Relaxed structures from a DFT study of cyclo[C(CHC)CCCHCHCH] adsorbed on Ru(0001)

They can include metastable forms and reference structures, such as a clean host or a free molecule. Learned potentials proposed many of the starting structures, and made any amorphous part.

A slab (C8H4Ru64), relaxed in rev-vdW-DF2 with the first 32 atoms held:
76
Lattice="10.8425 0 0 -5.4212 9.3898 0 0 0 25" pbc="T T F"
Ru 0 1.565 6
Ru 2.711 1.565 6
Ru 5.421 1.565 6
Ru 8.132 1.565 6
Ru -1.355 3.912 6
Ru 1.355 3.912 6
Ru 4.066 3.912 6
Ru 6.777 3.912 6
Ru -2.711 6.26 6
Ru 0 6.26 6
Ru 2.711 6.26 6
Ru 5.421 6.26 6
Ru -4.066 8.607 6
Ru -1.355 8.607 6
Ru 1.355 8.607 6
Ru 4.066 8.607 6
Ru 1.355 0.783 8.138
Ru 4.066 0.783 8.138
Ru 6.777 0.783 8.138
Ru 9.487 0.783 8.138
Ru 0 3.13 8.138
Ru 2.711 3.13 8.138
Ru 5.421 3.13 8.138
Ru 8.132 3.13 8.138
Ru -1.355 5.477 8.138
Ru 1.355 5.477 8.138
Ru 4.066 5.477 8.138
Ru 6.777 5.477 8.138
Ru -2.711 7.825 8.138
Ru 0 7.825 8.138
Ru 2.711 7.825 8.138
Ru 5.421 7.825 8.138
Ru 2.721 6.242 10.227
Ru 0.023 1.575 10.27
Ru 2.726 1.566 10.279
Ru 5.436 1.569 10.282
Ru 8.13 1.572 10.264
Ru -1.348 3.906 10.271
Ru 1.358 3.912 10.27
Ru 4.076 3.911 10.279
Ru 6.786 3.9 10.274
Ru -2.712 6.262 10.268
Ru 0.008 6.258 10.266
Ru 5.424 6.264 10.263
Ru -4.063 8.596 10.258
Ru -1.356 8.612 10.272
Ru 1.374 8.599 10.285
Ru 4.08 8.588 10.253
Ru 4.108 0.807 12.331
Ru 9.505 0.82 12.323
Ru 8.143 3.148 12.327
Ru 0 3.161 12.329
Ru 2.724 3.152 12.331
Ru 5.42 3.153 12.333
Ru -1.363 5.489 12.332
Ru 1.361 5.496 12.321
Ru 4.068 5.483 12.331
Ru 6.764 5.453 12.326
Ru -0.043 7.812 12.33
Ru 6.769 0.785 12.358
Ru 1.383 0.866 12.393
Ru -2.629 7.802 12.413
Ru 2.655 7.82 12.376
Ru 5.385 7.824 12.495
C -3.945 8.578 13.646
C 4.398 8.922 14.006
C 2.985 8.903 14.082
C 1.202 0.172 14.633
C 10.628 0.252 14.949
C 7.772 0.139 15.186
H 6.689 0.085 15.322
H 1.973 0.59 15.285
C 9.969 0.892 16.009
C 8.573 0.807 16.125
H -0.303 1.464 16.744
H 8.088 1.303 16.969

A slab (C8H4Ru64), relaxed in rev-vdW-DF2 with the first 32 atoms held:
76
Lattice="10.8425 0 0 -5.4212 9.3898 0 0 0 25" pbc="T T F"
Ru 0 1.565 6
Ru 2.711 1.565 6
Ru 5.421 1.565 6
Ru 8.132 1.565 6
Ru -1.355 3.912 6
Ru 1.355 3.912 6
Ru 4.066 3.912 6
Ru 6.777 3.912 6
Ru -2.711 6.26 6
Ru 0 6.26 6
Ru 2.711 6.26 6
Ru 5.421 6.26 6
Ru -4.066 8.607 6
Ru -1.355 8.607 6
Ru 1.355 8.607 6
Ru 4.066 8.607 6
Ru 1.355 0.783 8.138
Ru 4.066 0.783 8.138
Ru 6.777 0.783 8.138
Ru 9.487 0.783 8.138
Ru 0 3.13 8.138
Ru 2.711 3.13 8.138
Ru 5.421 3.13 8.138
Ru 8.132 3.13 8.138
Ru -1.355 5.477 8.138
Ru 1.355 5.477 8.138
Ru 4.066 5.477 8.138
Ru 6.777 5.477 8.138
Ru -2.711 7.825 8.138
Ru 0 7.825 8.138
Ru 2.711 7.825 8.138
Ru 5.421 7.825 8.138
Ru 5.413 1.558 10.242
Ru 8.155 1.557 10.243
Ru 1.363 8.571 10.218
Ru 0.014 1.57 10.264
Ru 2.711 1.569 10.267
Ru -1.346 3.915 10.273
Ru 1.363 3.905 10.277
Ru 4.072 3.91 10.274
Ru 6.784 3.904 10.259
Ru -2.706 6.253 10.278
Ru 0.003 6.268 10.285
Ru 2.72 6.265 10.285
Ru 5.43 6.254 10.278
Ru -4.058 8.603 10.27
Ru -1.343 8.601 10.274
Ru 4.068 8.605 10.275
Ru 1.356 0.778 12.327
Ru 4.006 0.789 12.323
Ru 6.785 0.843 12.312
Ru 9.552 0.802 12.321
Ru -0.008 3.13 12.328
Ru 2.727 3.135 12.331
Ru 1.356 5.444 12.338
Ru -1.335 5.502 12.339
Ru 4.054 5.503 12.335
Ru 6.775 5.478 12.346
Ru -2.702 7.826 12.331
Ru 5.412 7.83 12.333
Ru 5.406 3.104 12.407
Ru 8.154 3.122 12.405
Ru -0.038 7.808 12.41
Ru 2.752 7.806 12.413
C 1.37 8.676 13.656
C 6.721 1.891 14.044
C 6.799 3.304 14.079
C 1.272 9.058 15.003
C 6.66 1.08 15.241
C 6.77 3.952 15.346
H 6.831 5.04 15.428
H 1.245 8.327 15.817
C 6.622 1.767 16.462
C 6.671 3.173 16.498
H 6.565 1.209 17.4
H 6.644 3.673 17.469

A slab (C8H4Ru64), relaxed in rev-vdW-DF2 with the first 32 atoms held:
76
Lattice="10.8425 0 0 -5.4212 9.3898 0 0 0 25" pbc="T T F"
Ru 0 1.565 6
Ru 2.711 1.565 6
Ru 5.421 1.565 6
Ru 8.132 1.565 6
Ru -1.355 3.912 6
Ru 1.355 3.912 6
Ru 4.066 3.912 6
Ru 6.777 3.912 6
Ru -2.711 6.26 6
Ru 0 6.26 6
Ru 2.711 6.26 6
Ru 5.421 6.26 6
Ru -4.066 8.607 6
Ru -1.355 8.607 6
Ru 1.355 8.607 6
Ru 4.066 8.607 6
Ru 1.355 0.783 8.138
Ru 4.066 0.783 8.138
Ru 6.777 0.783 8.138
Ru 9.487 0.783 8.138
Ru 0 3.13 8.138
Ru 2.711 3.13 8.138
Ru 5.421 3.13 8.138
Ru 8.132 3.13 8.138
Ru -1.355 5.477 8.138
Ru 1.355 5.477 8.138
Ru 4.066 5.477 8.138
Ru 6.777 5.477 8.138
Ru -2.711 7.825 8.138
Ru 0 7.825 8.138
Ru 2.711 7.825 8.138
Ru 5.421 7.825 8.138
Ru 5.421 6.25 10.24
Ru 8.15 1.54 10.278
Ru 0.007 1.562 10.256
Ru 2.707 1.558 10.272
Ru 5.433 1.56 10.265
Ru -1.353 3.911 10.258
Ru 1.358 3.914 10.266
Ru 4.082 3.908 10.267
Ru 6.763 3.923 10.255
Ru -2.711 6.246 10.285
Ru 0.014 6.261 10.257
Ru 2.719 6.254 10.272
Ru -4.07 8.602 10.28
Ru -1.345 8.601 10.267
Ru 1.359 8.602 10.269
Ru 4.082 8.604 10.273
Ru 4.047 0.783 12.325
Ru 6.799 0.771 12.337
Ru 5.419 3.101 12.329
Ru 2.746 3.155 12.321
Ru 1.394 5.486 12.327
Ru 4.067 5.463 12.322
Ru 0.004 7.815 12.327
Ru 2.717 7.835 12.335
Ru 5.434 7.759 12.326
Ru -2.707 7.864 12.335
Ru 1.415 0.737 12.414
Ru 9.424 0.721 12.416
Ru 8.037 3.072 12.353
Ru 0.053 3.188 12.39
Ru -1.35 5.523 12.377
Ru 6.823 5.477 12.425
C -0.025 1.515 13.612
C -1.816 3.966 13.896
C -2.746 5.044 14.072
C 0.094 2.536 14.597
C -0.936 3.513 14.94
H 0.986 2.527 15.236
C -2.842 5.617 15.37
H -3.573 6.401 15.576
C -1.025 4.169 16.168
C -1.989 5.172 16.378
H -0.337 3.901 16.973
H -2.054 5.638 17.363

A slab (C8H4Ru64), relaxed in rev-vdW-DF2 with the first 32 atoms held:
76
Lattice="10.8425 0 0 -5.4212 9.3898 0 0 0 25" pbc="T T F"
Ru 0 1.565 6
Ru 2.711 1.565 6
Ru 5.421 1.565 6
Ru 8.132 1.565 6
Ru -1.355 3.912 6
Ru 1.355 3.912 6
Ru 4.066 3.912 6
Ru 6.777 3.912 6
Ru -2.711 6.26 6
Ru 0 6.26 6
Ru 2.711 6.26 6
Ru 5.421 6.26 6
Ru -4.066 8.607 6
Ru -1.355 8.607 6
Ru 1.355 8.607 6
Ru 4.066 8.607 6
Ru 1.355 0.783 8.138
Ru 4.066 0.783 8.138
Ru 6.777 0.783 8.138
Ru 9.487 0.783 8.138
Ru 0 3.13 8.138
Ru 2.711 3.13 8.138
Ru 5.421 3.13 8.138
Ru 8.132 3.13 8.138
Ru -1.355 5.477 8.138
Ru 1.355 5.477 8.138
Ru 4.066 5.477 8.138
Ru 6.777 5.477 8.138
Ru -2.711 7.825 8.138
Ru 0 7.825 8.138
Ru 2.711 7.825 8.138
Ru 5.421 7.825 8.138
Ru 6.777 3.903 10.24
Ru 0.003 1.563 10.258
Ru 2.714 1.567 10.265
Ru 5.438 1.56 10.267
Ru 8.118 1.576 10.255
Ru -1.356 3.898 10.285
Ru 1.369 3.914 10.257
Ru 4.074 3.906 10.272
Ru -2.715 6.255 10.28
Ru 0.01 6.253 10.267
Ru 2.715 6.254 10.269
Ru 5.437 6.257 10.273
Ru -4.059 8.604 10.256
Ru -1.359 8.601 10.272
Ru 1.367 8.602 10.265
Ru 4.084 8.582 10.278
Ru 4.102 0.808 12.321
Ru 6.774 0.754 12.329
Ru 2.749 3.139 12.327
Ru 5.422 3.116 12.322
Ru 6.79 5.412 12.327
Ru -1.352 5.516 12.335
Ru 1.36 5.467 12.327
Ru 4.072 5.487 12.335
Ru -0.019 7.825 12.325
Ru 2.733 7.814 12.337
Ru 9.393 0.726 12.353
Ru 1.409 0.841 12.389
Ru 8.178 3.13 12.425
Ru 0.005 3.175 12.377
Ru -2.651 7.78 12.415
Ru 5.358 7.764 12.417
C -4.093 8.559 13.612
C -0.467 1.621 13.899
C -1.391 2.703 14.074
C 1.447 0.192 14.596
C 0.418 1.169 14.939
H 2.339 0.183 15.235
C -1.478 3.283 15.37
H -2.204 4.072 15.574
C 0.336 1.831 16.166
C -0.624 2.839 16.375
H 1.027 1.565 16.969
H -0.681 3.309 17.359
